Relaxed structures from a DFT study of the intrinsic stacking fault on (111) in a random diamond-cubic Ge0.75Sn0.25 alloy

They can include metastable forms and reference structures, such as a clean host or a free molecule. Learned potentials proposed many of the starting structures, and made any amorphous part.

The alloy (108 Ge and 36 Sn atoms), relaxed in r2SCAN:
144
Lattice="12.5237 -7.2305 0 0 14.4611 0 0 -2.4102 20.4818" pbc="T T T"
Ge 2.123 8.414 0.289
Ge 8.458 -2.507 0.397
Sn 6.11 1.182 0.44
Ge 10.594 1.208 0.412
Ge 2.059 1.255 0.387
Ge 0.124 4.846 0.428
Ge 4.101 4.81 0.416
Ge 6.131 8.415 0.382
Sn 0.01 12.07 0.44
Ge 10.592 -5.925 0.518
Ge 4.091 -2.379 0.469
Sn 8.305 4.681 0.5
Ge 2.071 1.207 2.908
Ge 10.538 1.317 2.865
Ge 0.187 4.733 2.913
Ge 4.111 4.693 2.934
Sn 2.096 8.423 2.941
Ge 10.548 -6.025 3.017
Sn 8.285 -2.403 2.995
Ge 4.096 -2.344 2.974
Sn 6.249 8.525 2.989
Ge 6.12 1.202 3.067
Ge 8.442 4.82 3.093
Ge 12.508 4.881 3.067
Ge 2.06 -1.15 3.662
Sn 10.63 -1.13 3.746
Ge 6.111 -1.139 3.841
Ge 0.07 2.409 3.795
Ge 4.091 2.378 3.83
Ge 12.476 2.509 3.757
Ge 10.449 6.05 3.842
Ge 8.494 -4.891 3.858
Sn 8.353 2.349 3.946
Ge 2.147 5.905 3.859
Sn 6.226 5.911 3.933
Ge 4.145 9.791 3.899
Sn 2.222 -1.098 6.25
Ge 8.445 -4.945 6.324
Ge 6.267 -1.073 6.311
Ge 0.044 2.54 6.291
Ge 4.187 2.492 6.341
Ge 10.271 5.97 6.318
Sn 12.405 2.346 6.377
Ge 2.158 5.964 6.377
Ge 4.239 9.506 6.366
Sn 10.411 -1.208 6.51
Ge 8.279 2.422 6.596
Ge 6.26 5.973 6.562
Sn 12.395 -7.172 7.132
Ge 10.432 -3.749 7.126
Ge 4.316 0.158 7.137
Sn 6.328 -3.578 7.221
Ge 2.129 3.615 7.192
Ge 4.197 7.156 7.22
Ge 8.325 7.2 7.239
Ge 8.233 0.06 7.333
Ge 6.214 3.61 7.315
Ge 10.308 3.668 7.288
Ge 0.129 7.119 7.298
Sn 2.186 10.816 7.312
Ge 2.236 3.622 9.676
Ge 4.267 7.177 9.713
Ge 8.328 7.217 9.741
Ge 0.062 7.268 9.743
Sn 10.28 -3.68 9.751
Ge 8.189 -0.055 9.814
Sn 4.234 -0.001 9.763
Ge 6.294 3.59 9.815
Ge 10.424 3.736 9.758
Sn 12.48 -7.195 9.899
Ge 6.193 -3.632 9.876
Ge 2.106 10.945 9.92
Ge 8.337 4.855 10.504
Ge 6.278 8.414 10.469
Sn 10.378 1.211 10.615
Ge 2.14 1.329 10.564
Sn 0.085 4.811 10.634
Ge 4.241 4.81 10.556
Ge 8.173 -2.378 10.722
Ge 6.315 1.256 10.724
Sn 2.172 8.46 10.702
Ge 0 11.984 10.71
Ge 10.271 -6.089 10.758
Ge 4.165 -2.463 10.761
Ge 3.993 4.768 13.061
Sn 6.325 8.532 13.114
Ge 10.457 -5.98 13.227
Ge 8.355 -2.355 13.247
Ge 6.25 1.054 13.214
Sn 2.115 1.177 13.191
Sn 8.437 4.855 13.159
Ge 0.028 11.987 13.213
Ge 12.49 -2.486 13.266
Ge 4.176 -2.411 13.278
Ge 10.334 1.225 13.299
Ge 2.047 8.578 13.324
Ge 12.448 -7.316 13.935
Ge 2.02 3.654 14.031
Ge 8.467 7.342 13.983
Ge 10.426 -3.601 14.057
Ge 6.27 -3.467 14.09
Ge 4.243 -0.095 14.131
Ge 8.311 0.007 14.081
Sn 6.11 3.541 14.076
Ge 10.564 3.562 14.081
Sn 4.102 7.178 14.132
Ge 2.106 10.908 14.141
Sn 12.493 -0.015 14.165
Ge 6.185 -3.549 16.598
Ge 10.406 -3.426 16.575
Sn 0.106 -0.067 16.576
Ge 8.206 -0.028 16.587
Ge 10.592 3.597 16.57
Sn 8.227 7.34 16.57
Ge 4.207 -0.081 16.668
Ge 6.127 3.496 16.723
Sn 2.113 3.639 16.681
Ge 2.113 10.795 16.676
Ge 0.128 7.178 16.801
Ge 4.143 7.205 16.775
Ge 8.278 -2.388 17.351
Sn 8.363 4.704 17.402
Ge 6.083 8.572 17.379
Ge 4.129 -2.438 17.503
Ge 2.241 1.137 17.528
Ge 6.184 1.141 17.505
Sn 10.421 1.134 17.469
Ge 0.062 11.947 17.537
Sn 10.472 -5.862 17.605
Ge 12.453 -2.376 17.566
Ge 4.255 4.857 17.623
Ge 2.135 8.424 17.559
Ge 3.989 -2.481 20.013
Sn 8.454 -2.449 19.989
Ge 0.021 -2.309 20.037
Ge 2.11 1.193 20.017
Ge 6.094 1.225 19.996
Ge 2.167 8.389 20.044
Sn 6.23 8.476 19.984
Ge 10.448 1.093 20.071
Ge 0.058 4.801 20.055
Ge 4.149 4.764 20.081
Ge 10.574 -5.98 20.234
Sn 8.409 4.913 20.157

The alloy (108 Ge and 36 Sn atoms), relaxed in r2SCAN:
144
Lattice="12.5237 -7.2305 0 0 14.4611 0 2.0873 1.2051 20.4839" pbc="T T T"
Ge 2.123 8.411 0.293
Ge 8.455 -2.515 0.412
Ge 2.051 1.234 0.391
Sn 6.102 1.176 0.447
Ge 10.592 1.203 0.404
Ge 0.111 4.845 0.429
Ge 4.108 4.816 0.413
Sn 12.537 4.841 0.431
Ge 6.119 8.408 0.385
Ge 10.604 -5.93 0.53
Sn 8.303 4.678 0.47
Ge 4.092 12.076 0.468
Ge 12.701 -2.498 2.914
Ge 2.066 1.194 2.913
Ge 10.538 1.313 2.858
Ge 4.117 4.699 2.927
Sn 2.096 8.423 2.943
Sn 8.281 -2.407 3.007
Ge 10.556 8.434 3.028
Sn 6.24 8.526 2.996
Ge 4.094 12.114 2.977
Ge 6.116 1.199 3.072
Ge 8.441 4.82 3.066
Ge 12.51 4.886 3.06
Ge 12.475 2.516 3.746
Ge 2.063 13.304 3.681
Ge 12.6 -4.818 3.805
Ge 6.108 -1.139 3.849
Sn 10.623 -1.129 3.752
Ge 4.085 2.384 3.817
Ge 2.146 5.902 3.845
Ge 10.447 6.047 3.837
Sn 8.354 2.355 3.929
Sn 6.232 5.912 3.927
Ge 8.496 9.566 3.865
Ge 4.138 9.795 3.913
Ge 12.579 -4.683 6.302
Ge 6.266 -1.066 6.321
Ge 4.18 2.504 6.324
Ge 10.272 5.969 6.316
Ge 8.453 9.515 6.334
Sn 2.228 13.353 6.275
Sn 12.402 2.36 6.364
Ge 2.157 5.962 6.358
Ge 4.229 9.512 6.381
Sn 10.399 -1.21 6.516
Ge 8.28 2.436 6.577
Ge 6.265 5.978 6.553
Ge 10.443 -3.753 7.146
Ge 4.318 0.179 7.135
Sn 12.395 7.29 7.128
Ge 2.137 3.626 7.211
Ge 4.192 7.146 7.2
Ge 8.329 7.195 7.246
Sn 6.33 10.88 7.22
Ge 12.649 -0.107 7.251
Ge 8.229 0.083 7.33
Ge 6.209 3.612 7.287
Ge 10.305 3.671 7.293
Sn 2.172 10.808 7.359
Ge 12.583 0.051 9.682
Ge 2.249 3.638 9.708
Ge 4.263 7.155 9.686
Sn 10.302 -3.683 9.779
Sn 4.238 0.036 9.759
Ge 8.186 -0.019 9.81
Ge 6.286 3.586 9.777
Ge 10.411 3.736 9.768
Ge 8.324 7.201 9.752
Sn 12.469 7.265 9.894
Ge 6.195 10.826 9.87
Ge 2.08 10.936 9.982
Ge 6.262 8.394 10.44
Ge 8.306 4.831 10.498
Sn 12.628 -2.37 10.643
Sn 10.401 1.21 10.616
Ge 2.123 1.333 10.567
Ge 4.277 4.805 10.594
Ge 8.177 -2.348 10.666
Sn 2.168 8.415 10.692
Ge 4.168 12.029 10.707
Ge 6.317 1.293 10.753
Ge 12.482 4.77 10.753
Ge 10.263 8.353 10.778
Sn 8.303 4.66 13.149
Ge 4.143 4.762 13.141
Sn 6.107 8.384 13.068
Ge 8.449 -2.278 13.153
Sn 2.115 1.238 13.195
Ge 10.483 8.52 13.246
Ge 4.182 12.197 13.188
Ge 12.567 -2.331 13.287
Ge 6.286 1.197 13.271
Ge 10.484 1.174 13.307
Ge 12.403 4.806 13.265
Ge 2.039 8.291 13.315
Ge 10.493 -3.519 13.881
Ge 2.083 3.728 14.003
Ge 4.053 7.075 14.031
Ge 12.472 7.2 14.037
Ge 4.266 0.005 14.125
Ge 12.504 -0.008 14.141
Ge 8.383 0.063 14.075
Ge 6.116 3.531 14.13
Ge 10.457 3.509 14.107
Sn 2.115 10.83 14.123
Sn 6.294 10.959 14.099
Sn 8.379 7.244 14.164
Sn 10.303 -3.504 16.499
Ge 12.646 7.211 16.534
Ge 8.276 0.05 16.593
Ge 12.497 0.186 16.632
Sn 2.226 3.584 16.626
Ge 10.307 3.571 16.6
Ge 4.219 -0.077 16.658
Ge 6.249 3.536 16.67
Sn 4.189 7.202 16.681
Ge 6.24 10.851 16.748
Ge 8.246 7.118 16.779
Ge 2.229 10.799 16.772
Ge 8.185 -2.279 17.392
Ge 10.359 1.217 17.371
Sn 10.466 8.352 17.433
Ge 2.148 1.092 17.481
Ge 6.217 1.171 17.495
Ge 8.264 4.74 17.485
Sn 12.52 4.751 17.457
Sn 12.539 -2.266 17.61
Ge 4.338 4.75 17.617
Ge 2.032 8.476 17.564
Ge 6.331 8.48 17.578
Ge 4.228 12.034 17.561
Sn 8.323 -2.378 19.994
Ge 6.076 1.127 20.01
Sn 10.532 1.158 20.005
Ge 2.103 1.3 20.002
Ge 8.173 4.826 19.981
Ge 4.256 11.998 20.046
Ge 12.544 4.705 20.062
Ge 4.198 4.802 20.077
Ge 2.151 8.419 20.054
Ge 6.228 8.384 20.051
Ge 12.65 -2.376 20.239
Sn 10.502 8.544 20.181

The alloy (108 Ge and 36 Sn atoms), relaxed in r2SCAN:
144
Lattice="12.5237 -7.2305 0 0 14.4611 0 -2.0873 1.2051 20.4816" pbc="T T T"
Ge 2.126 8.408 0.293
Ge 8.457 -2.512 0.403
Ge 2.066 1.242 0.392
Sn 6.106 1.165 0.44
Ge 10.593 1.205 0.414
Ge 0.119 4.845 0.435
Ge 4.102 4.815 0.414
Ge 6.122 8.407 0.393
Sn 0.01 12.065 0.431
Ge 10.597 -5.926 0.526
Sn 8.318 4.684 0.482
Ge 4.094 12.077 0.462
Ge 2.075 1.199 2.911
Ge 10.535 1.316 2.867
Ge 0.183 4.736 2.917
Ge 4.114 4.697 2.928
Sn 2.095 8.422 2.947
Ge 10.551 -6.025 3.022
Sn 8.278 -2.404 3
Ge 4.093 -2.348 2.972
Sn 6.242 8.525 3.001
Ge 6.117 1.192 3.068
Ge 8.447 4.825 3.076
Ge -0.016 12.112 3.061
Ge 2.06 -1.154 3.672
Sn 10.62 -1.131 3.747
Ge 0.074 2.414 3.791
Ge 4.09 2.382 3.82
Ge 10.45 6.051 3.842
Ge -0.053 9.744 3.758
Ge 8.495 -4.891 3.861
Ge 6.101 -1.142 3.853
Sn 8.348 2.358 3.935
Ge 2.151 5.903 3.856
Sn 6.228 5.91 3.928
Ge 4.138 9.792 3.914
Sn 2.223 -1.101 6.264
Ge 6.251 -1.072 6.325
Ge 4.184 2.502 6.329
Ge 0.049 2.553 6.282
Ge 10.27 5.972 6.318
Ge 8.45 9.517 6.327
Ge 2.165 5.962 6.371
Ge 4.231 9.506 6.384
Sn -0.132 9.584 6.379
Sn 10.393 -1.215 6.509
Ge 8.272 2.437 6.585
Ge 6.26 5.976 6.556
Ge 10.441 -3.756 7.141
Sn -0.129 14.533 7.111
Sn 6.331 -3.587 7.225
Ge 4.308 0.18 7.151
Ge 2.134 3.617 7.198
Ge 4.201 7.148 7.236
Ge 8.324 7.199 7.234
Ge 8.219 0.075 7.314
Ge 6.208 3.617 7.308
Ge 10.296 3.677 7.308
Ge 0.124 7.108 7.25
Sn 2.173 10.811 7.335
Ge 2.243 3.621 9.689
Ge 4.279 7.154 9.738
Ge 8.325 7.208 9.733
Ge 0.068 7.255 9.679
Sn 10.309 -3.693 9.774
Sn 4.229 0.049 9.783
Ge 8.182 -0.031 9.786
Ge 6.287 3.595 9.805
Ge 10.407 3.752 9.788
Sn -0.047 0.061 9.87
Ge 6.211 10.818 9.876
Ge 2.095 10.947 9.949
Ge 8.301 4.863 10.531
Ge 6.293 8.394 10.499
Sn 10.398 1.196 10.553
Ge 2.11 1.346 10.614
Sn 0.113 4.827 10.649
Ge 4.244 4.781 10.609
Ge 8.197 -2.352 10.669
Ge 6.331 1.29 10.75
Sn 2.16 8.432 10.672
Ge -0.015 12.032 10.7
Ge 4.18 12.028 10.694
Ge 10.261 8.342 10.771
Ge 4.077 4.675 13.15
Ge 10.427 -6.008 13.246
Ge 4.284 -2.325 13.174
Ge 8.405 -2.318 13.171
Ge 10.444 1.052 13.211
Sn 8.235 4.85 13.2
Sn 6.321 8.517 13.155
Ge -0.014 12.137 13.187
Sn 2.078 1.225 13.257
Ge 6.311 1.203 13.263
Ge 0.022 4.793 13.295
Ge 1.921 8.348 13.279
Ge 10.449 -3.601 13.935
Ge 6.342 -3.426 13.9
Ge -0.077 7.137 14.045
Ge 4.276 -0.008 14.071
Ge 8.382 0.02 14.072
Sn 10.514 3.502 14.137
Ge 6.083 3.552 14.079
Sn 4.078 7.127 14.12
Ge 8.452 7.319 14.138
Sn 2.117 10.863 14.098
Ge -0.101 14.439 14.113
Ge 2.044 3.677 14.182
Sn 6.146 -3.492 16.508
Sn 10.547 -3.672 16.585
Ge 4.121 0.037 16.583
Ge 8.334 0.187 16.586
Ge 6.093 3.576 16.586
Ge 8.492 7.226 16.607
Ge 2.107 3.568 16.701
Sn 0.001 7.225 16.694
Ge 0.002 14.385 16.655
Ge 10.58 3.551 16.781
Ge 4.065 7.093 16.754
Ge 2.064 10.848 16.751
Ge 6.196 1.218 17.35
Ge 4.013 -2.285 17.392
Sn 8.335 4.736 17.432
Sn 6.273 8.352 17.415
Ge 2.04 1.17 17.453
Ge 4.1 4.749 17.546
Ge 10.5 8.335 17.538
Sn 8.378 -2.251 17.605
Ge 10.367 1.241 17.582
Ge 0.141 4.748 17.581
Ge 2.162 8.474 17.58
Ge 0.049 12.034 17.562
Ge 10.461 -5.923 20.037
Sn 4.149 -2.382 19.992
Ge 1.901 1.124 19.982
Sn 6.368 1.16 19.988
Ge 8.366 4.697 20.045
Ge 4.009 4.832 20.023
Ge 0.081 11.997 20.046
Ge 0.019 4.802 20.052
Ge -2.029 8.416 20.065
Ge 2.059 8.381 20.052
Ge 8.483 -2.369 20.237
Sn 6.319 8.545 20.166

The alloy (108 Ge and 36 Sn atoms), relaxed in r2SCAN:
144
Lattice="12.5237 -7.2305 0 0 14.4611 0 2.0873 1.2051 20.4826" pbc="T T T"
Ge 2.133 8.431 0.315
Ge 8.441 -2.535 0.427
Ge 2.062 1.249 0.425
Sn 6.109 1.192 0.442
Ge 10.598 1.201 0.416
Ge 0.098 4.839 0.432
Ge 4.105 4.811 0.418
Sn 12.553 4.86 0.426
Ge 6.102 8.412 0.368
Ge 10.595 -5.934 0.516
Sn 8.325 4.669 0.492
Ge 4.092 12.085 0.465
Ge 12.69 -2.502 2.916
Ge 2.072 1.201 2.938
Ge 10.539 1.316 2.87
Ge 4.113 4.693 2.932
Sn 8.275 -2.414 3.017
Sn 2.1 8.433 2.958
Ge 10.549 8.429 3.02
Sn 6.228 8.527 2.983
Ge 4.094 12.115 2.977
Ge 6.117 1.208 3.073
Ge 8.451 4.816 3.085
Ge 12.518 4.891 3.06
Ge 2.066 13.307 3.69
Ge 12.589 -4.82 3.807
Ge 6.103 -1.135 3.841
Sn 10.615 -1.131 3.757
Ge 4.088 2.384 3.839
Ge 12.475 2.521 3.753
Ge 2.139 5.902 3.843
Ge 10.455 6.047 3.842
Sn 8.355 2.353 3.95
Sn 6.231 5.91 3.917
Ge 8.486 9.556 3.861
Ge 4.139 9.798 3.925
Ge 12.567 -4.682 6.302
Ge 6.259 -1.068 6.309
Ge 4.183 2.501 6.346
Ge 10.281 5.969 6.32
Ge 8.444 9.509 6.331
Sn 2.23 13.356 6.283
Sn 12.406 2.358 6.371
Ge 2.154 5.962 6.36
Ge 4.233 9.51 6.391
Sn 10.395 -1.214 6.521
Ge 6.267 5.972 6.543
Ge 8.285 2.434 6.601
Sn 12.4 7.297 7.136
Ge 10.43 -3.756 7.15
Ge 4.323 0.173 7.152
Ge 2.129 3.625 7.209
Ge 4.201 7.142 7.2
Ge 8.331 7.19 7.237
Sn 6.33 10.885 7.224
Ge 12.646 -0.108 7.262
Ge 8.22 0.071 7.327
Ge 6.215 3.617 7.305
Ge 10.32 3.675 7.307
Sn 2.178 10.812 7.361
Ge 12.581 0.048 9.698
Ge 2.235 3.638 9.703
Ge 4.273 7.147 9.687
Ge 8.33 7.2 9.737
Sn 10.286 -3.69 9.784
Sn 4.256 0.027 9.779
Ge 8.179 -0.035 9.801
Ge 6.294 3.594 9.8
Ge 10.436 3.75 9.785
Sn 12.486 7.288 9.902
Ge 6.201 10.828 9.876
Ge 2.097 10.949 9.983
Ge 6.273 8.394 10.434
Ge 8.329 4.839 10.509
Sn 12.601 -2.382 10.64
Sn 10.374 1.21 10.585
Ge 2.149 1.34 10.572
Ge 4.258 4.793 10.594
Ge 8.173 -2.356 10.696
Sn 2.185 8.425 10.658
Ge 4.177 12.019 10.742
Ge 6.333 1.297 10.756
Ge 12.524 4.804 10.762
Ge 10.259 8.345 10.777
Sn 6.32 8.481 13.047
Ge 4.078 4.737 13.111
Sn 8.453 4.705 13.144
Ge 8.316 -2.341 13.184
Ge 10.323 1.094 13.243
Sn 2.121 1.268 13.185
Ge 2.08 8.267 13.248
Ge 10.406 8.463 13.233
Ge 4.163 12.17 13.219
Ge 12.47 -2.368 13.267
Ge 6.28 1.222 13.251
Ge 12.564 4.884 13.257
Ge 12.443 -4.744 13.903
Ge 8.408 9.75 13.921
Ge 6.235 -1.159 14.047
Ge 10.388 -1.227 14.034
Ge 2.073 5.921 14
Ge 8.343 2.256 14.137
Sn 12.482 2.343 14.074
Ge 4.276 2.458 14.109
Sn 6.171 5.948 14.135
Ge 10.517 6.078 14.07
Ge 2.115 13.253 14.083
Sn 4.093 9.704 14.156
Sn 12.644 -4.903 16.513
Ge 10.296 -1.12 16.536
Ge 10.317 5.859 16.548
Sn 8.16 9.719 16.541
Ge 6.2 -1.132 16.567
Ge 4.295 2.425 16.641
Sn 2.239 6.068 16.641
Ge 2.241 13.274 16.618
Ge 12.53 2.271 16.699
Ge 8.31 2.38 16.659
Ge 6.23 5.987 16.773
Ge 4.128 9.683 16.809
Ge 8.247 -2.232 17.332
Ge 10.399 1.21 17.385
Sn 12.552 4.784 17.447
Sn 10.375 8.303 17.433
Ge 2.297 1.183 17.473
Ge 6.26 1.18 17.485
Ge 8.283 4.764 17.459
Ge 4.255 12.074 17.502
Sn 12.42 -2.34 17.582
Ge 4.291 4.721 17.593
Ge 6.109 8.365 17.558
Ge 2.098 8.52 17.592
Sn 8.309 -2.371 19.961
Ge 6.074 1.138 20.017
Sn 10.536 1.136 20.029
Ge 2.133 1.331 20.009
Ge 8.196 4.851 19.977
Ge 4.264 12.016 20.02
Ge 12.568 4.705 20.068
Ge 4.186 4.802 20.079
Ge 2.17 8.426 20.088
Ge 6.208 8.371 20.054
Ge 12.629 -2.386 20.228
Sn 10.479 8.528 20.186

The alloy (108 Ge and 36 Sn atoms), relaxed in r2SCAN:
144
Lattice="12.5237 -7.2305 0 0 14.4611 0 -2.0873 1.2051 20.4825" pbc="T T T"
Ge 2.121 8.424 0.301
Ge 8.451 -2.524 0.404
Ge 10.607 1.189 0.408
Ge 2.063 1.263 0.378
Ge 4.083 4.824 0.407
Ge 6.107 8.417 0.402
Sn 0.025 12.065 0.446
Ge 10.579 -5.917 0.537
Sn 6.116 1.165 0.465
Sn 8.339 4.67 0.474
Ge 0.088 4.856 0.455
Ge 4.1 12.078 0.46
Ge 2.08 1.211 2.907
Ge 10.545 1.311 2.864
Ge 0.164 4.741 2.932
Ge 4.107 4.698 2.924
Ge 10.543 -6.022 3.031
Ge 4.1 -2.351 2.973
Sn 8.278 -2.414 3.001
Sn 2.095 8.43 2.95
Sn 6.23 8.528 3.009
Ge 6.125 1.193 3.088
Ge 8.458 4.818 3.071
Ge -0.006 12.112 3.072
Ge 2.071 -1.149 3.666
Sn 10.609 -1.129 3.762
Ge 0.071 2.413 3.795
Ge 4.095 2.387 3.83
Ge 10.456 6.05 3.843
Ge -0.047 9.744 3.761
Ge 8.486 -4.897 3.874
Ge 6.109 -1.147 3.855
Sn 8.362 2.355 3.943
Ge 2.145 5.906 3.851
Sn 6.234 5.903 3.915
Ge 4.136 9.796 3.93
Sn 2.234 -1.104 6.26
Ge 6.259 -1.074 6.325
Ge 0.047 2.548 6.289
Ge 4.188 2.506 6.343
Ge 10.279 5.968 6.319
Ge 8.442 9.511 6.341
Ge 2.161 5.962 6.365
Ge 4.23 9.511 6.399
Sn -0.12 9.581 6.376
Sn 10.387 -1.216 6.521
Ge 6.267 5.971 6.546
Ge 8.284 2.432 6.596
Ge 10.432 -3.758 7.143
Ge 4.316 0.177 7.147
Sn -0.12 14.525 7.116
Sn 6.327 -3.579 7.244
Ge 2.127 3.622 7.202
Ge 0.119 7.11 7.249
Ge 4.202 7.145 7.219
Ge 8.328 7.189 7.241
Ge 8.217 0.072 7.336
Ge 6.219 3.62 7.318
Ge 10.313 3.672 7.302
Sn 2.171 10.815 7.355
Ge 2.224 3.635 9.693
Ge 4.272 7.154 9.714
Ge 8.329 7.199 9.744
Ge 0.053 7.258 9.677
Sn 10.285 -3.694 9.773
Sn 4.239 0.04 9.775
Ge 8.178 -0.033 9.813
Ge 6.299 3.601 9.821
Ge 10.428 3.743 9.776
Sn -0.03 0.047 9.876
Ge 6.202 10.83 9.898
Ge 2.091 10.947 9.976
Ge 8.346 4.846 10.544
Ge 6.282 8.397 10.472
Sn 10.392 1.2 10.57
Ge 2.131 1.347 10.586
Sn 0.071 4.836 10.642
Ge 4.243 4.788 10.589
Ge 8.188 -2.355 10.707
Ge 10.279 8.337 10.748
Sn 2.157 8.421 10.657
Ge -0.013 12.026 10.736
Ge 4.169 12.032 10.727
Ge 6.322 1.296 10.757
Ge 4.049 4.722 13.098
Sn 6.348 8.479 13.094
Ge 10.444 -5.997 13.197
Ge 4.152 -2.277 13.195
Ge 8.356 -2.339 13.202
Ge 10.37 1.079 13.222
Ge 6.281 1.212 13.248
Sn 2.091 1.274 13.204
Sn 8.504 4.718 13.195
Ge 2.022 8.266 13.248
Ge 0.024 12.117 13.221
Ge -0.058 4.844 13.27
Ge 8.478 -4.716 13.913
Ge 6.251 -1.183 14.023
Ge -0.099 2.492 13.984
Ge 2.047 5.917 13.999
Ge 2.074 13.245 14.043
Ge 10.429 -1.215 14.082
Ge 8.388 2.218 14.07
Ge 4.256 2.443 14.112
Sn 6.155 5.906 14.098
Ge 10.579 6.131 14.125
Sn -0.064 9.618 14.14
Sn 4.055 9.703 14.066
Ge 6.156 -1.158 16.526
Sn 8.431 9.587 16.528
Ge 10.512 -1.097 16.611
Ge 8.383 2.228 16.558
Sn 0.014 2.419 16.635
Ge 4.213 2.379 16.647
Ge 10.574 6.031 16.648
Sn 2.103 6.053 16.645
Ge 2.071 13.256 16.564
Ge 6.113 5.874 16.721
Ge 3.987 9.763 16.685
Ge -0.04 9.693 16.795
Ge 4.122 -2.331 17.33
Ge 6.271 1.175 17.338
Sn 8.386 4.731 17.418
Sn 6.096 8.398 17.428
Sn 8.348 -2.279 17.549
Ge 2.18 1.129 17.47
Ge 10.457 1.211 17.519
Ge 0.067 12.077 17.507
Ge 4.156 4.686 17.578
Ge -0.081 4.899 17.552
Ge 10.481 8.326 17.582
Ge 2.026 8.552 17.563
Sn 4.147 -2.38 19.963
Ge 1.917 1.127 20
Sn 6.374 1.147 19.993
Ge 8.405 4.678 20.045
Ge -0.029 4.844 20.047
Ge -2.011 8.411 20.044
Ge 0.092 12.01 20.023
Ge 10.447 -5.918 20.076
Ge 4.005 4.832 20.055
Ge 2.045 8.395 20.056
Ge 8.471 -2.371 20.213
Sn 6.301 8.542 20.186

The alloy (108 Ge and 36 Sn atoms), relaxed in r2SCAN:
144
Lattice="12.5237 -7.2305 0 0 14.4611 0 0 -2.4102 20.48" pbc="T T T"
Ge 2.129 8.405 0.298
Ge 8.454 -2.523 0.375
Ge 10.598 1.2 0.446
Ge 2.059 1.281 0.411
Ge 0.113 4.837 0.397
Ge 4.101 4.807 0.42
Ge 6.128 8.374 0.398
Sn 0.008 12.095 0.427
Ge 4.096 -2.373 0.477
Sn 6.11 1.206 0.453
Sn 8.32 4.679 0.469
Ge 10.584 -5.942 0.575
Ge 2.073 1.22 2.93
Ge 10.546 1.319 2.893
Ge 0.179 4.732 2.892
Ge 4.111 4.69 2.934
Sn 2.101 8.423 2.947
Sn 8.283 -2.406 2.978
Ge 4.101 -2.338 2.98
Sn 6.242 8.511 3.005
Ge 10.542 -6.035 3.059
Ge 6.123 1.217 3.08
Ge 8.447 4.828 3.07
Ge 12.51 4.899 3.059
Ge 2.066 -1.144 3.672
Sn 10.623 -1.136 3.747
Ge 6.117 -1.129 3.838
Ge 0.066 2.42 3.803
Ge 4.092 2.389 3.845
Ge 12.486 2.528 3.754
Ge 2.142 5.901 3.847
Ge 8.486 -4.888 3.87
Sn 6.229 5.9 3.934
Ge 10.449 6.045 3.86
Ge 4.144 9.797 3.909
Sn 8.357 2.367 3.951
Ge 8.441 -4.945 6.337
Sn 2.227 -1.104 6.265
Ge 6.267 -1.064 6.311
Ge 0.042 2.554 6.295
Ge 10.276 5.963 6.332
Sn 12.411 2.36 6.373
Ge 4.187 2.504 6.351
Ge 2.155 5.959 6.365
Ge 4.236 9.508 6.378
Sn 10.396 -1.218 6.511
Ge 8.284 2.436 6.604
Ge 6.265 5.967 6.56
Sn 12.399 -7.163 7.12
Ge 4.318 0.17 7.14
Ge 10.429 -3.756 7.151
Sn 6.325 -3.573 7.224
Ge 2.127 3.618 7.205
Ge 4.198 7.143 7.21
Ge 8.328 7.19 7.242
Ge 8.228 0.071 7.333
Ge 6.217 3.614 7.328
Ge 10.318 3.666 7.314
Ge 0.12 7.118 7.255
Sn 2.186 10.809 7.351
Ge 2.229 3.623 9.693
Ge 4.268 7.148 9.702
Ge 8.33 7.199 9.743
Ge 0.053 7.265 9.69
Sn 10.281 -3.69 9.782
Sn 4.239 0.025 9.765
Ge 8.187 -0.038 9.815
Ge 6.296 3.592 9.825
Ge 10.433 3.734 9.789
Sn 12.487 -7.179 9.882
Ge 6.196 -3.631 9.876
Ge 2.107 10.936 9.971
Ge 6.275 8.4 10.44
Ge 8.34 4.842 10.534
Sn 10.39 1.198 10.616
Ge 2.137 1.333 10.586
Sn 0.08 4.834 10.628
Ge 4.241 4.786 10.588
Ge 4.175 -2.434 10.738
Ge 8.169 -2.361 10.707
Ge 6.32 1.279 10.747
Sn 2.167 8.416 10.671
Ge 0.007 12.024 10.719
Ge 10.27 -6.115 10.764
Ge 4.044 4.726 13.096
Sn 6.332 8.491 13.052
Ge 10.434 -5.989 13.216
Ge 8.322 -2.356 13.201
Ge 12.477 -2.389 13.25
Ge 4.158 -2.279 13.215
Ge 6.266 1.194 13.236
Sn 2.101 1.259 13.206
Sn 8.485 4.713 13.177
Ge 0.055 12.113 13.196
Ge 10.358 1.076 13.284
Ge 2.043 8.266 13.267
Ge 8.442 -4.728 13.935
Ge 12.441 -4.738 13.966
Ge 10.413 -1.265 14.039
Ge 2.047 5.916 14.023
Ge 10.592 6.105 14.045
Ge 2.094 -1.224 14.083
Ge 6.235 -1.181 14.084
Ge 8.337 2.222 14.077
Ge 4.265 2.444 14.091
Sn 12.485 2.398 14.142
Sn 6.145 5.935 14.074
Sn 4.073 9.71 14.103
Ge 10.402 -1.296 16.543
Ge 10.586 5.918 16.521
Sn 8.212 -4.798 16.557
Ge 2.148 -1.209 16.626
Ge 6.194 -1.172 16.63
Ge 8.225 2.305 16.559
Sn 0.102 2.429 16.605
Ge 4.243 2.407 16.615
Ge 6.092 6.048 16.692
Sn 2.085 6.053 16.681
Ge 4.097 9.719 16.734
Ge 0.11 9.746 16.789
Sn 8.342 4.818 17.344
Ge 8.29 -2.293 17.376
Ge 6.053 8.415 17.39
Ge 4.164 -2.396 17.518
Ge 2.258 1.158 17.462
Ge 6.211 1.181 17.452
Sn 10.442 1.185 17.453
Ge 0.085 12.119 17.517
Sn 10.431 -6.162 17.601
Ge 12.416 -2.364 17.557
Ge 4.205 4.713 17.569
Ge 2.119 8.558 17.585
Ge 3.984 -2.456 20.038
Sn 8.453 -2.439 20.016
Ge 0.023 -2.256 20.044
Ge 2.118 1.207 19.99
Ge 6.095 1.246 19.969
Sn 6.218 8.432 20.002
Ge 10.467 1.067 20.07
Ge 4.143 4.738 20.062
Ge 0.054 4.812 20.06
Sn 8.421 4.919 20.129
Ge 2.168 8.391 20.073
Ge 10.562 -6.035 20.241
